Relaxed crystal structures

KTlCuCl3 (Cmcm), relaxed in rev-vdW-DF2:
{"group": "Cmcm", "cell": {"a": 3.987, "b": 20.841, "c": 7.421}, "sites": [["K", "4c", 0, 0.1763, 0.25], ["Tl", "4c", 0, 0.9808, 0.25], ["Cu", "4c", 0, 0.3545, 0.25], ["Cl", "4c", 0, 0.7897, 0.25], ["Cl", "8f", 0, 0.4086, 0.5192]]}

K2CuScCl6 (R3), relaxed in rev-vdW-DF2:
{"group": "R3", "cell": {"a": 7.126, "c": 17.62}, "sites": [["Sc", "3a", 0, 0, 0], ["Cu", "3a", 0, 0, 0.4345], ["K", "3a", 0, 0, 0.2391], ["K", "3a", 0, 0, 0.7376], ["Cl", "9b", 0.0875, 0.3124, 0.0949], ["Cl", "9b", -0.0962, -0.326, -0.0702]]}

K2CuScCl6 (R3), relaxed in rev-vdW-DF2:
{"group": "R3", "cell": {"a": 6.931, "c": 19.787}, "sites": [["Sc", "3a", 0, 0, 0], ["Cu", "3a", 0, 0, 0.2577], ["K", "3a", 0, 0, 0.5078], ["K", "3a", 0, 0, 0.7929], ["Cl", "9b", 0.0486, 0.3158, 0.0658], ["Cl", "9b", 0.0421, -0.2689, -0.0837]]}

K2CuRhCl6 (R-3), relaxed in rev-vdW-DF2:
{"group": "R-3", "cell": {"a": 6.869, "c": 16.363}, "sites": [["K", "6c", 0, 0, 0.2494], ["Cu", "3a", 0, 0, 0], ["Rh", "3b", 0, 0, 0.5], ["Cl", "18f", 0.0075, 0.4546, 0.2493]]}

KCa2CuCl6 (R3), relaxed in rev-vdW-DF2:
{"group": "R3", "cell": {"a": 6.967, "c": 19.055}, "sites": [["Ca", "3a", 0, 0, 0.994], ["Ca", "3a", 0, 0, 0.4952], ["Cu", "3a", 0, 0, 0.2402], ["K", "3a", 0, 0, 0.7839], ["Cl", "9b", 0.3358, 0.0101, 0.2393], ["Cl", "9b", 0.602, 0.0075, 0.7403]]}

K2CuTeCl2 (P4/nmm), relaxed in rev-vdW-DF2:
{"group": "P4/nmm", "origin": 1, "cell": {"a": 4.285, "c": 19.587}, "sites": [["Cu", "2a", 0, 0, 0], ["Te", "2c", 0, 0.5, 0.0763], ["K", "2c", 0, 0.5, 0.2619], ["Cl", "2c", 0, 0.5, 0.4208], ["K", "2c", 0, 0.5, 0.5817], ["Cl", "2c", 0, 0.5, 0.7439]]}

Cs3KCuCl5 (Imm2), relaxed in rev-vdW-DF2:
{"group": "Imm2", "cell": {"a": 4.004, "b": 4.005, "c": 36.94}, "sites": [["Cu", "2a", 0, 0, 0], ["Cl", "2b", 0, 0.5, 0.0336], ["Cl", "2b", 0, 0.5, 0.1444], ["Cl", "2b", 0, 0.5, 0.2431], ["Cl", "2b", 0, 0.5, 0.3562], ["Cl", "2b", 0, 0.5, 0.4663], ["Cs", "2b", 0, 0.5, 0.5876], ["K", "2b", 0, 0.5, 0.6938], ["Cs", "2b", 0, 0.5, 0.8], ["Cs", "2b", 0, 0.5, 0.9123]]}

Cs3KCuCl5 (P4mm), relaxed in rev-vdW-DF2:
{"group": "P4mm", "cell": {"a": 4.065, "c": 19.861}, "sites": [["Cu", "1a", 0, 0, 0], ["Cl", "1a", 0, 0, 0.106], ["Cl", "1a", 0, 0, 0.3049], ["Cl", "1a", 0, 0, 0.4882], ["Cl", "1a", 0, 0, 0.6966], ["Cl", "1a", 0, 0, 0.8939], ["Cs", "1b", 0.5, 0.5, 0.2], ["K", "1b", 0.5, 0.5, 0.3964], ["Cs", "1b", 0.5, 0.5, 0.5932], ["Cs", "1b", 0.5, 0.5, 0.8]]}

K2CuCl3 (Cmcm), relaxed in rev-vdW-DF2:
{"group": "Cmcm", "cell": {"a": 3.921, "b": 21.137, "c": 7.194}, "sites": [["K", "4c", 0, 0.1733, 0.25], ["K", "4c", 0, 0.9895, 0.25], ["Cu", "4c", 0, 0.3462, 0.25], ["Cl", "4c", 0, 0.7863, 0.25], ["Cl", "8f", 0, 0.4139, 0.51]]}

K2CuIrCl6 (R-3), relaxed in rev-vdW-DF2:
{"group": "R-3", "cell": {"a": 6.91, "c": 16.286}, "sites": [["K", "6c", 0, 0, 0.2491], ["Cu", "3a", 0, 0, 0], ["Ir", "3b", 0, 0, 0.5], ["Cl", "18f", 0.0102, 0.4502, 0.2494]]}

K2CuInCl6 (R3), relaxed in rev-vdW-DF2:
{"group": "R3", "cell": {"a": 7.174, "c": 17.859}, "sites": [["In", "3a", 0, 0, 0], ["Cu", "3a", 0, 0, 0.4331], ["K", "3a", 0, 0, 0.2373], ["K", "3a", 0, 0, 0.7351], ["Cl", "9b", 0.0843, 0.3155, 0.097], ["Cl", "9b", -0.0954, -0.3334, -0.0693]]}

K2CuRhCl6 (C2/m), relaxed in rev-vdW-DF2:
{"group": "C2/m", "cell": {"a": 11.313, "b": 6.863, "c": 6.22, "beta": 97.19}, "sites": [["K", "4i", 0.3432, 0, 0.2535], ["Cu", "2a", 0, 0, 0], ["Rh", "2c", 0, 0, 0.5], ["Cl", "4i", 0.1529, 0, 0.8011], ["Cl", "8j", 0.0982, 0.2443, 0.3198]]}
